Relaxed structures: Ir(001) on Ga2O3(010) (β-gallia structure)

The metal film is strained to fit the substrate, and the learned potential PET-MAD placed it. DFT then relaxed the substrate's upper half and the film's two nearest planes, with the rest of the film rigid.

The interface (48 Ga, 72 Ir and 72 O atoms), relaxed in r2SCAN+rVV10:
192
Lattice="-2.7359 11.2608 0 -12.2022 0 0 0 0 26.3233" pbc="T T F"
O -3.879 0.575 5.5
O -0.398 1.412 5.524
O -13.172 4.216 5.524
O -9.691 5.052 5.501
O -5.247 6.205 5.5
O -1.765 7.042 5.524
O -14.54 9.847 5.524
O -11.059 10.683 5.501
O -8.747 2.581 5.566
O -4.823 3.044 5.566
O -10.115 8.211 5.566
O -6.191 8.674 5.566
Ga -2.08 0.945 5.849
Ga -7.867 1.117 5.842
Ga -5.7 4.509 5.843
Ga -11.49 4.684 5.85
Ga -3.448 6.575 5.849
Ga -9.235 6.748 5.842
Ga -7.068 10.139 5.843
Ga -12.858 10.314 5.85
Ga -11.604 1.645 7.02
Ga -1.965 3.984 7.02
Ga -12.972 7.275 7.02
Ga -3.333 9.615 7.02
O -6.508 1.296 7.074
Ga -4.653 1.963 7.068
Ga -8.916 3.665 7.067
O -7.061 4.332 7.073
O -7.876 6.926 7.074
Ga -6.021 7.594 7.068
Ga -10.284 9.295 7.067
O -8.429 9.963 7.073
O -10.246 0.399 7.186
O -2.647 2.23 7.177
O -10.922 3.399 7.177
O -3.324 5.229 7.186
O -11.614 6.03 7.186
O -4.015 7.861 7.177
O -12.29 9.029 7.177
O -4.692 10.86 7.186
O -4.141 0.622 8.649
Ga -2.152 0.874 8.649
Ga -7.489 1.15 8.649
O -12.513 1.46 8.649
O -8.727 2.498 8.649
O -4.843 3.133 8.649
O -1.057 4.171 8.649
Ga -6.082 4.481 8.649
Ga -11.418 4.756 8.649
O -9.429 5.008 8.649
O -5.509 6.252 8.649
Ga -3.52 6.505 8.649
Ga -8.857 6.78 8.649
O -13.881 7.09 8.649
O -10.095 8.128 8.649
O -6.211 8.763 8.649
O -2.425 9.801 8.649
Ga -7.45 10.111 8.649
Ga -12.786 10.386 8.649
O -10.797 10.639 8.649
Ga -11.473 1.688 10.137
Ga -4.639 1.93 10.128
O -2.656 2.179 10.135
O -10.915 3.45 10.135
Ga -8.933 3.7 10.127
Ga -2.098 3.942 10.136
O -11.585 6.002 10.134
Ga -6.047 7.539 10.118
Ga -10.26 9.352 10.118
O -4.722 10.889 10.133
O -10.21 0.353 10.158
O -6.482 1.344 10.178
O -7.089 4.285 10.178
O -3.362 5.276 10.158
O -7.879 6.945 10.205
Ga -12.855 7.318 10.159
O -4.053 7.809 10.158
O -12.254 9.081 10.157
Ga -3.452 9.572 10.158
O -8.428 9.945 10.204
O -4.171 0.654 11.618
O -12.54 1.41 11.614
O -8.688 2.428 11.603
O -4.884 3.2 11.603
O -1.033 4.219 11.614
O -9.402 4.974 11.618
Ga -3.558 6.458 11.641
O -1.754 7.005 11.613
O -9.958 8.23 11.631
O -6.35 8.66 11.632
O -14.554 9.884 11.613
Ga -12.751 10.432 11.642
Ga -2.158 0.758 11.663
Ga -11.415 4.871 11.663
O -5.519 6.224 11.735
O -10.789 10.665 11.734
Ga -7.409 1.14 11.774
Ga -6.164 4.489 11.775
Ga -8.919 6.741 11.759
Ga -7.388 10.148 11.759
O -2.622 2.096 12.982
O -10.951 3.532 12.982
O -11.569 6.293 12.973
O -3.872 7.87 12.969
O -12.436 9.019 12.968
O -4.74 10.596 12.973
Ga -4.571 2.106 13.08
Ga -9.003 3.523 13.079
Ga -5.8 7.695 13.125
Ga -10.509 9.193 13.125
Ga -11.809 1.881 13.218
Ga -1.765 3.747 13.218
O -6.346 1.425 13.284
O -7.228 4.202 13.284
Ga -13.232 7.194 13.28
Ga -3.077 9.695 13.28
O -10.282 0.683 13.394
O -3.292 4.946 13.394
O -8.434 6.834 13.547
O -7.877 10.054 13.546
Ir -11.629 0.2 15.032
Ir -5.522 0.204 15.007
Ir -9.129 1.531 15.005
Ir -6.787 2.814 15.015
Ir -4.445 4.097 15.005
Ir -8.053 5.422 15.008
Ir -1.947 5.428 15.031
Ir -3.253 7.775 15.05
Ir -13.059 9.114 15.048
Ir -3.107 1.6 15.09
Ir -10.468 4.027 15.09
Ir -11.632 6.441 15.055
Ir -9.407 7.891 15.051
Ir -6.904 8.996 15.051
Ir -4.679 10.447 15.055
Ir -0.686 2.813 15.251
Ir -5.665 6.58 15.282
Ir -10.647 10.308 15.282
Ir -1.193 0.867 16.944
Ir -7.365 1.009 16.893
Ir -4.936 2.194 16.877
Ir -8.64 3.434 16.877
Ir -6.21 4.618 16.893
Ir -12.383 4.759 16.944
Ir -9.904 5.869 16.937
Ir -13.629 7.211 16.928
Ir -11.194 8.342 16.916
Ir -5.117 8.546 16.916
Ir -2.682 9.676 16.928
Ir -6.407 11.02 16.937
Ir -11.006 2.158 16.967
Ir -2.569 3.469 16.967
Ir -3.813 5.943 16.973
Ir -7.529 7.229 16.962
Ir -8.782 9.659 16.962
Ir -12.498 10.945 16.973
Ir -11.603 0.311 18.823
Ir -5.502 0.311 18.823
Ir -9.195 1.562 18.823
Ir -3.094 1.562 18.823
Ir -6.788 2.813 18.823
Ir -0.687 2.813 18.823
Ir -10.481 4.065 18.823
Ir -4.38 4.065 18.823
Ir -8.074 5.316 18.823
Ir -1.973 5.316 18.823
Ir -11.767 6.567 18.823
Ir -5.666 6.567 18.823
Ir -9.36 7.818 18.823
Ir -3.258 7.818 18.823
Ir -13.053 9.069 18.823
Ir -6.952 9.069 18.823
Ir -10.645 10.32 18.823
Ir -4.544 10.32 18.823
Ir -7.349 0.936 20.74
Ir -1.248 0.936 20.74
Ir -11.042 2.188 20.74
Ir -4.941 2.188 20.74
Ir -8.635 3.439 20.74
Ir -2.533 3.439 20.74
Ir -12.328 4.69 20.74
Ir -6.227 4.69 20.74
Ir -9.92 5.941 20.74
Ir -3.819 5.941 20.74
Ir -13.614 7.192 20.74
Ir -7.513 7.192 20.74
Ir -11.206 8.444 20.74
Ir -5.105 8.444 20.74
Ir -8.799 9.695 20.74
Ir -2.698 9.695 20.74
Ir -12.492 10.946 20.74
Ir -6.391 10.946 20.74

The substrate's slab alone (48 Ga and 72 O atoms), relaxed in r2SCAN+rVV10:
120
Lattice="-2.7359 11.2608 0 -12.2022 0 0 0 0 26.3233" pbc="T T F"
O -3.879 0.575 5.5
O -0.398 1.412 5.524
O -13.172 4.216 5.524
O -9.691 5.052 5.501
O -5.247 6.205 5.5
O -1.765 7.042 5.524
O -14.54 9.847 5.524
O -11.059 10.683 5.501
O -8.747 2.581 5.566
O -4.823 3.044 5.566
O -10.115 8.211 5.566
O -6.191 8.674 5.566
Ga -2.08 0.945 5.849
Ga -7.867 1.117 5.842
Ga -5.7 4.509 5.843
Ga -11.49 4.684 5.85
Ga -3.448 6.575 5.849
Ga -9.235 6.748 5.842
Ga -7.068 10.139 5.843
Ga -12.858 10.314 5.85
Ga -11.604 1.645 7.02
Ga -1.965 3.984 7.02
Ga -12.972 7.275 7.02
Ga -3.333 9.615 7.02
O -6.508 1.296 7.074
Ga -4.653 1.963 7.068
Ga -8.916 3.665 7.067
O -7.061 4.332 7.073
O -7.876 6.926 7.074
Ga -6.021 7.594 7.068
Ga -10.284 9.295 7.067
O -8.429 9.963 7.073
O -10.246 0.399 7.186
O -2.647 2.23 7.177
O -10.922 3.399 7.177
O -3.324 5.229 7.186
O -11.614 6.03 7.186
O -4.015 7.861 7.177
O -12.29 9.029 7.177
O -4.692 10.86 7.186
O -4.141 0.622 8.649
Ga -2.152 0.874 8.649
Ga -7.489 1.15 8.649
O -12.513 1.46 8.649
O -8.727 2.498 8.649
O -4.843 3.133 8.649
O -1.057 4.171 8.649
Ga -6.082 4.481 8.649
Ga -11.418 4.756 8.649
O -9.429 5.008 8.649
O -5.509 6.252 8.649
Ga -3.52 6.505 8.649
Ga -8.857 6.78 8.649
O -13.881 7.09 8.649
O -10.095 8.128 8.649
O -6.211 8.763 8.649
O -2.425 9.801 8.649
Ga -7.45 10.111 8.649
Ga -12.786 10.386 8.649
O -10.797 10.639 8.649
Ga -11.514 1.659 10.142
Ga -4.63 1.939 10.11
Ga -8.941 3.692 10.109
Ga -2.055 3.969 10.142
Ga -12.882 7.289 10.142
Ga -5.998 7.569 10.11
Ga -10.309 9.322 10.109
Ga -3.423 9.6 10.142
O -10.326 0.269 10.191
O -6.466 1.36 10.161
O -2.642 2.198 10.19
O -10.929 3.432 10.19
O -7.104 4.27 10.161
O -3.245 5.36 10.191
O -11.694 5.899 10.191
O -7.834 6.99 10.161
O -4.01 7.828 10.19
O -12.297 9.062 10.19
O -8.472 9.9 10.161
O -4.613 10.991 10.191
O -4.137 0.576 11.61
O -8.741 2.419 11.593
O -4.829 3.21 11.594
O -9.433 5.053 11.609
O -5.505 6.206 11.61
O -10.109 8.049 11.593
O -6.197 8.841 11.594
O -10.801 10.683 11.609
O -12.474 1.526 11.739
O -1.097 4.102 11.741
O -13.842 7.157 11.739
O -2.465 9.733 11.741
Ga -2.127 0.873 11.776
Ga -7.39 1.171 11.786
Ga -6.181 4.458 11.786
Ga -11.444 4.754 11.776
Ga -3.495 6.504 11.776
Ga -8.758 6.801 11.786
Ga -7.549 10.088 11.786
Ga -12.812 10.384 11.776
Ga -4.712 1.861 12.923
Ga -8.859 3.767 12.923
Ga -6.08 7.492 12.923
Ga -10.227 9.397 12.923
Ga -11.105 1.698 12.951
Ga -2.467 3.93 12.951
Ga -12.473 7.329 12.951
Ga -3.835 9.56 12.951
O -10.228 0.24 13.257
O -6.391 1.404 13.276
O -2.911 2.227 13.282
O -10.661 3.402 13.281
O -7.181 4.226 13.276
O -3.342 5.389 13.257
O -11.596 5.87 13.257
O -7.758 7.034 13.276
O -4.279 7.857 13.282
O -12.029 9.032 13.281
O -8.549 9.857 13.276
O -4.71 11.019 13.257

The strained film alone (72 Ir atoms), relaxed in r2SCAN+rVV10:
72
Lattice="-2.7359 11.2608 0 -12.2022 0 0 0 0 26.3233" pbc="T T F"
Ir -11.662 0.27 15.669
Ir -5.561 0.27 15.669
Ir -9.255 1.521 15.669
Ir -3.154 1.521 15.669
Ir -6.847 2.773 15.669
Ir -0.746 2.773 15.669
Ir -10.541 4.024 15.669
Ir -4.439 4.024 15.669
Ir -8.133 5.275 15.669
Ir -2.032 5.275 15.669
Ir -11.827 6.526 15.669
Ir -5.725 6.526 15.669
Ir -9.419 7.777 15.669
Ir -3.318 7.777 15.669
Ir -13.112 9.029 15.669
Ir -7.011 9.029 15.669
Ir -10.705 10.28 15.669
Ir -4.604 10.28 15.669
Ir -7.407 0.896 17.452
Ir -1.306 0.896 17.452
Ir -11.1 2.147 17.452
Ir -4.999 2.147 17.452
Ir -8.693 3.398 17.452
Ir -2.592 3.398 17.452
Ir -12.386 4.65 17.452
Ir -6.285 4.65 17.452
Ir -9.979 5.901 17.452
Ir -3.877 5.901 17.452
Ir -13.672 7.152 17.452
Ir -7.571 7.152 17.452
Ir -11.264 8.403 17.452
Ir -5.163 8.403 17.452
Ir -8.857 9.654 17.452
Ir -2.756 9.654 17.452
Ir -12.55 10.905 17.452
Ir -6.449 10.905 17.452
Ir -11.661 0.271 19.356
Ir -5.56 0.271 19.356
Ir -9.253 1.522 19.356
Ir -3.152 1.522 19.356
Ir -6.846 2.774 19.356
Ir -0.745 2.774 19.356
Ir -10.539 4.025 19.356
Ir -4.438 4.025 19.356
Ir -8.132 5.276 19.356
Ir -2.031 5.276 19.356
Ir -11.825 6.527 19.356
Ir -5.724 6.527 19.356
Ir -9.418 7.778 19.356
Ir -3.316 7.778 19.356
Ir -13.111 9.03 19.356
Ir -7.01 9.03 19.356
Ir -10.703 10.281 19.356
Ir -4.602 10.281 19.356
Ir -7.407 0.897 21.273
Ir -1.306 0.897 21.273
Ir -11.1 2.148 21.273
Ir -4.999 2.148 21.273
Ir -8.693 3.399 21.273
Ir -2.591 3.399 21.273
Ir -12.386 4.65 21.273
Ir -6.285 4.65 21.273
Ir -9.979 5.901 21.273
Ir -3.877 5.901 21.273
Ir -13.672 7.153 21.273
Ir -7.571 7.153 21.273
Ir -11.264 8.404 21.273
Ir -5.163 8.404 21.273
Ir -8.857 9.655 21.273
Ir -2.756 9.655 21.273
Ir -12.55 10.906 21.273
Ir -6.449 10.906 21.273
